Relaxed structures: P4/nmm WO3(001) on Fd-3m Gd2Ti2O7(100)

2 cells of WO3(001) on 1 of Gd2Ti2O7(100), with [1-10] along [011]; the film is strained by −4.5% and −4.5% in the plane and +3.9% along its normal. The learned potential PET-MAD placed the film on the substrate, for up to three pairs of terminations. DFT then relaxed up to 6 Å on each side of the interface, with the rest of the substrate held and the rest of the film rigid, and the same atoms of each slab alone.

The interface (16 Gd, 128 O, 16 Ti and 24 W atoms), relaxed in r2SCAN+rVV10:
184
Lattice="7.1646 0 0 0 7.1646 0 0 0 60.48" pbc="T T F"
O 5.513 2.291 6.907
Gd 5.752 0.437 8.159
Ti 5.379 3.554 8.162
O 6.356 5.143 8.644
O 3.74 3.996 8.762
O 3.885 0.129 9.061
O 1.278 2.473 9.187
O 5.597 2.273 9.435
O 0.008 0.127 9.792
Gd 3.258 2.054 10.025
Ti 7.054 5.514 10.417
Gd 3.554 5.621 10.422
Ti 0.162 1.99 10.467
O 0 3.735 11.319
O 1.519 5.792 11.389
O 5.591 5.749 11.451
O 1.574 1.573 11.646
O 3.566 3.656 11.577
O 5.838 1.506 11.801
O 3.573 7.155 12.195
Gd 5.361 3.546 12.847
Ti 1.835 0.036 12.912
Ti 5.386 0.123 12.89
Gd 1.836 3.604 12.911
O 0 0 13.676
O 2.122 1.461 14.144
O 5.043 1.461 14.144
O 0 3.582 14.144
O 2.122 5.704 14.144
O 5.043 5.704 14.144
O 3.582 3.582 14.612
Gd 0 1.791 15.41
Ti 3.582 1.791 15.41
Gd 0 5.373 15.41
Ti 3.582 5.373 15.41
O 3.582 0 16.209
O 0 0 16.677
O 2.122 2.122 16.677
O 5.043 2.122 16.677
O 2.122 5.043 16.677
O 5.043 5.043 16.677
O 0 3.582 17.145
Gd 1.791 0 17.944
Gd 5.373 0 17.944
Ti 1.791 3.582 17.944
Ti 5.373 3.582 17.944
O 3.582 3.582 18.742
O 3.582 0 19.21
O 1.461 2.122 19.21
O 5.704 2.122 19.21
O 1.461 5.043 19.21
O 5.704 5.043 19.21
O 0 0 19.678
Ti 0 1.791 20.477
Gd 3.582 1.791 20.477
Ti 0 5.373 20.477
Gd 3.582 5.373 20.477
O 0 3.582 21.276
O 1.461 1.461 21.743
O 5.704 1.461 21.743
O 3.582 3.582 21.743
O 1.461 5.704 21.743
O 5.704 5.704 21.743
O 3.582 0 22.211
Gd 1.773 3.625 23.023
Gd 5.389 3.591 23.02
Ti 1.79 7.04 23.027
Ti 5.388 7.137 22.96
O 7.146 7.159 23.742
O 2.118 5.697 24.229
O 5.093 5.685 24.221
O 0 3.558 24.3
O 2.023 1.461 24.386
O 5.09 1.46 24.431
O 3.563 3.528 24.633
Ti 3.482 1.736 25.428
Gd 7.133 1.614 25.452
Ti 3.807 5.268 25.566
Gd 7.067 5.312 25.712
O 3.616 7.149 26.186
O 5.089 4.79 26.626
O 2.203 5.006 26.794
O 0.433 0.005 26.871
O 0.197 3.313 27.009
O 2.865 2.25 27.15
Ti 1.705 3.587 27.835
Gd 2.251 6.973 27.96
O 1.278 1.932 29.118
O 4.213 5.632 29.084
O 1.476 4.83 29.312
O 5.163 3.412 30.689
W 4.661 5.249 30.698
O 1.673 7.04 30.735
O 6.521 5.69 30.806
W 1.201 1.683 30.85
O 6.549 1.206 31.002
O 3.013 2.147 31.158
W 1.116 5.221 31.233
O 4.342 7.129 31.234
O 0.668 3.4 31.354
O 3.034 4.798 31.379
W 4.806 1.708 31.492
O 1.281 1.53 33.015
O 4.981 5.213 32.99
O 1.115 5.44 32.995
O 4.929 1.855 33.201
W 1.301 1.66 34.748
W 4.899 5.25 34.715
O 6.679 1.284 35.087
O 3.095 2.066 35.092
O 0.915 3.467 35.086
O 5.279 3.468 35.087
O 3.096 4.867 35.087
O 6.677 5.648 35.092
O 4.497 7.05 35.086
O 1.696 7.051 35.087
W 4.885 1.677 35.451
W 1.303 5.259 35.451
O 1.302 1.674 37.064
O 4.885 5.256 37.064
O 4.887 1.676 37.185
O 1.305 5.258 37.185
W 1.304 1.675 38.797
W 4.886 5.257 38.797
O 6.679 1.284 39.16
O 3.095 2.066 39.166
O 0.915 3.467 39.159
O 5.279 3.468 39.16
O 3.096 4.867 39.16
O 6.677 5.648 39.166
O 4.497 7.05 39.159
O 1.696 7.051 39.16
W 4.885 1.677 39.524
W 1.303 5.259 39.524
O 1.302 1.674 41.137
O 4.885 5.256 41.137
O 4.887 1.676 41.258
O 1.305 5.258 41.258
W 1.304 1.675 42.87
W 4.886 5.257 42.87
O 6.679 1.284 43.233
O 3.095 2.066 43.239
O 0.915 3.467 43.232
O 5.279 3.468 43.233
O 3.096 4.867 43.233
O 6.677 5.648 43.239
O 4.497 7.05 43.232
O 1.696 7.051 43.233
W 4.885 1.677 43.597
W 1.303 5.259 43.597
O 1.302 1.674 45.21
O 4.885 5.256 45.21
O 4.887 1.676 45.331
O 1.305 5.258 45.331
W 1.304 1.675 46.943
W 4.886 5.257 46.943
O 6.679 1.284 47.306
O 3.095 2.066 47.312
O 0.915 3.467 47.306
O 5.279 3.468 47.306
O 3.096 4.867 47.306
O 6.677 5.648 47.312
O 4.497 7.05 47.306
O 1.696 7.051 47.306
W 4.885 1.677 47.671
W 1.303 5.259 47.671
O 1.303 1.682 49.369
O 4.887 1.677 49.399
O 1.305 5.259 49.399
O 4.886 5.264 49.369
W 1.308 1.675 51.079
W 4.89 5.257 51.079
O 6.711 1.288 51.573
O 3.071 2.062 51.573
O 0.924 3.438 51.579
O 5.28 3.494 51.562
O 3.129 4.871 51.573
O 6.654 5.644 51.573
O 4.506 7.02 51.579
O 1.697 7.076 51.562
W 4.891 1.676 51.943
W 1.308 5.258 51.943
O 4.892 1.69 53.628
O 1.309 5.272 53.628

The strained slab of P4/nmm WO3(001) alone (72 O and 24 W atoms), relaxed in r2SCAN+rVV10:
96
Lattice="7.1646 0 0 0 7.1646 0 0 0 38.4" pbc="T T F"
O 1.259 1.676 6.876
O 4.841 5.259 6.876
W 1.265 1.676 8.561
W 4.847 5.258 8.561
O 6.606 1.267 8.932
O 3.089 2.084 8.92
O 5.256 3.434 8.925
O 0.856 3.5 8.927
O 3.024 4.849 8.932
O 6.671 5.667 8.92
O 1.673 7.017 8.925
O 4.438 7.082 8.927
W 4.847 1.676 9.419
W 1.265 5.258 9.419
O 1.269 1.676 10.988
O 4.852 5.258 10.988
O 4.843 1.679 11.14
O 1.26 5.261 11.14
W 1.265 1.675 12.718
W 4.847 5.258 12.718
O 6.64 1.284 13.094
O 3.056 2.065 13.1
O 0.877 3.467 13.093
O 5.24 3.468 13.094
O 3.058 4.866 13.094
O 6.639 5.648 13.1
O 4.459 7.05 13.093
O 1.658 7.05 13.094
W 4.847 1.676 13.458
W 1.264 5.259 13.458
O 1.264 1.674 15.071
O 4.846 5.256 15.071
O 4.849 1.676 15.192
O 1.267 5.258 15.192
W 1.265 1.675 16.804
W 4.847 5.257 16.804
O 6.64 1.284 17.167
O 3.056 2.065 17.173
O 0.877 3.467 17.167
O 5.24 3.468 17.168
O 3.058 4.866 17.167
O 6.639 5.648 17.173
O 4.459 7.05 17.167
O 1.658 7.05 17.168
W 4.847 1.676 17.532
W 1.264 5.259 17.532
O 1.264 1.674 19.145
O 4.846 5.256 19.145
O 4.849 1.676 19.265
O 1.267 5.258 19.265
W 1.265 1.675 20.877
W 4.847 5.257 20.877
O 6.64 1.284 21.24
O 3.056 2.065 21.246
O 0.877 3.467 21.24
O 5.24 3.468 21.241
O 3.058 4.866 21.24
O 6.639 5.648 21.246
O 4.459 7.05 21.24
O 1.658 7.05 21.241
W 4.847 1.676 21.605
W 1.264 5.259 21.605
O 1.264 1.674 23.218
O 4.846 5.256 23.218
O 4.849 1.676 23.338
O 1.267 5.258 23.338
W 1.265 1.675 24.95
W 4.847 5.257 24.95
O 6.64 1.284 25.314
O 3.056 2.065 25.319
O 0.877 3.467 25.313
O 5.24 3.468 25.314
O 3.058 4.866 25.314
O 6.639 5.648 25.319
O 4.459 7.05 25.313
O 1.658 7.05 25.314
W 4.847 1.676 25.678
W 1.264 5.259 25.678
O 1.265 1.682 27.376
O 4.849 1.677 27.407
O 1.266 5.259 27.407
O 4.847 5.264 27.376
W 1.27 1.674 29.086
W 4.852 5.257 29.086
O 6.673 1.288 29.581
O 3.033 2.062 29.58
O 0.885 3.438 29.586
O 5.241 3.494 29.57
O 3.091 4.87 29.581
O 6.615 5.644 29.58
O 4.468 7.02 29.586
O 1.659 7.076 29.57
W 4.852 1.675 29.951
W 1.27 5.258 29.951
O 4.853 1.69 31.635
O 1.271 5.272 31.635

The interface (16 Gd, 128 O, 16 Ti and 24 W atoms), relaxed in r2SCAN+rVV10:
184
Lattice="7.1646 0 0 0 7.1646 0 0 0 61.44" pbc="T T F"
O 5.03 2.014 6.769
O 5.033 5.145 6.765
Ti 4.949 3.58 7.673
Gd 5.477 7.16 7.683
O 3.422 3.583 8.801
O 3.854 -0.001 9.015
O 5.863 2.287 9.085
O 5.864 4.877 9.082
O 7.136 7.164 9.512
Gd 3.678 1.801 10.179
Gd 3.675 5.367 10.181
Ti 6.974 1.732 10.36
Ti 6.972 5.425 10.363
O 0.037 3.582 11.137
O 1.577 1.48 11.3
O 1.576 5.686 11.301
O 5.633 1.466 11.546
O 3.62 3.581 11.544
O 5.631 5.698 11.546
O 3.606 7.163 12.058
Ti 1.885 0 12.648
Gd 1.781 3.582 12.67
Gd 5.349 3.583 12.789
Ti 5.394 0 12.89
O 0 0 13.538
O 2.122 1.461 14.005
O 5.043 1.461 14.005
O 0 3.582 14.005
O 2.122 5.704 14.005
O 5.043 5.704 14.005
O 3.582 3.582 14.473
Gd 0 1.791 15.272
Ti 3.582 1.791 15.272
Gd 0 5.373 15.272
Ti 3.582 5.373 15.272
O 3.582 0 16.071
O 0 0 16.538
O 2.122 2.122 16.538
O 5.043 2.122 16.538
O 2.122 5.043 16.538
O 5.043 5.043 16.538
O 0 3.582 17.006
Gd 1.791 0 17.805
Gd 5.373 0 17.805
Ti 1.791 3.582 17.805
Ti 5.373 3.582 17.805
O 3.582 3.582 18.604
O 3.582 0 19.071
O 1.461 2.122 19.071
O 5.704 2.122 19.071
O 1.461 5.043 19.071
O 5.704 5.043 19.071
O 0 0 19.539
Ti 0 1.791 20.338
Gd 3.582 1.791 20.338
Ti 0 5.373 20.338
Gd 3.582 5.373 20.338
O 0 3.582 21.137
O 1.461 1.461 21.604
O 5.704 1.461 21.604
O 3.582 3.582 21.604
O 1.461 5.704 21.604
O 5.704 5.704 21.604
O 3.582 0 22.072
Ti 1.804 0.001 22.732
Gd 1.755 3.588 22.831
Gd 5.377 3.599 22.943
Ti 5.455 0.016 22.971
O 0.025 0.001 23.558
O 2.054 1.471 24.07
O 0.04 3.604 24.116
O 2.058 5.715 24.105
O 5.139 1.481 24.284
O 5.145 5.697 24.31
O 3.618 3.59 24.515
Ti 3.388 1.762 25.256
Ti 3.409 5.431 25.28
Gd 0.104 1.807 25.495
Gd 0.104 5.395 25.508
O 3.582 0.021 26.089
O 2.251 2.252 26.541
O 2.342 4.889 26.605
O 0.284 0.024 26.711
O 7.047 3.601 26.872
Gd 2.08 0.087 27.956
Ti 1.397 3.647 28.036
O 1.466 5.188 28.934
O 1.755 2.137 28.985
O 6.656 3.348 29.772
O 3.517 6.993 29.849
W 6.791 3.273 31.452
W 3.345 6.865 31.551
O 0.071 1.451 31.749
O 1.471 3.687 31.819
O 3.684 5.04 31.803
O 1.496 6.474 31.798
O 5.001 2.884 31.879
O 6.455 5.121 31.877
O 5.106 0.121 32.022
O 2.855 1.498 31.962
W 3.203 3.282 32.325
W 6.917 6.856 32.338
O 6.866 3.256 33.896
O 3.259 6.819 33.9
O 3.219 3.339 34.045
O 6.98 6.88 34.057
W 6.864 3.269 35.624
W 3.276 6.849 35.632
O 5.072 0.079 36.007
O 0.091 1.482 36.001
O 2.892 1.481 36
O 5.074 2.88 36.001
O 1.49 3.662 36.007
O 3.674 5.064 36.001
O 6.475 5.063 36
O 1.491 6.462 36.001
W 3.28 3.272 36.365
W 6.862 6.855 36.365
O 6.862 3.27 37.978
O 3.28 6.852 37.978
O 3.282 3.272 38.099
O 6.865 6.854 38.099
W 6.863 3.271 39.711
W 3.281 6.853 39.711
O 5.072 0.079 40.08
O 0.091 1.482 40.074
O 2.892 1.481 40.073
O 5.074 2.88 40.074
O 1.49 3.662 40.08
O 3.674 5.064 40.074
O 6.475 5.063 40.073
O 1.491 6.462 40.074
W 3.28 3.272 40.438
W 6.862 6.855 40.438
O 6.862 3.27 42.051
O 3.28 6.852 42.051
O 3.282 3.272 42.172
O 6.865 6.854 42.172
W 6.863 3.271 43.784
W 3.281 6.853 43.784
O 0.091 1.482 44.147
O 2.892 1.481 44.147
O 5.074 2.88 44.147
O 3.674 5.064 44.147
O 6.475 5.063 44.147
O 1.491 6.462 44.147
O 5.072 0.079 44.153
O 1.49 3.662 44.153
W 3.28 3.272 44.511
W 6.862 6.855 44.511
O 6.862 3.27 46.124
O 3.28 6.852 46.124
O 3.282 3.272 46.245
O 6.865 6.854 46.245
W 6.863 3.271 47.857
W 3.281 6.853 47.857
O 5.072 0.079 48.226
O 0.091 1.482 48.221
O 2.892 1.481 48.22
O 5.074 2.88 48.22
O 1.49 3.662 48.226
O 3.674 5.064 48.221
O 6.475 5.063 48.22
O 1.491 6.462 48.22
W 3.28 3.272 48.585
W 6.862 6.855 48.585
O 3.282 3.273 50.313
O 6.863 3.278 50.283
O 3.281 6.86 50.283
O 6.864 6.855 50.313
W 6.868 3.271 51.993
W 3.286 6.853 51.993
O 5.049 0.075 52.487
O 0.092 1.507 52.477
O 2.901 1.452 52.493
O 5.106 2.884 52.487
O 1.466 3.658 52.487
O 6.483 5.034 52.493
O 3.675 5.09 52.477
O 1.524 6.466 52.487
W 3.286 3.271 52.857
W 6.868 6.854 52.857
O 3.287 3.286 54.542
O 6.869 6.868 54.542
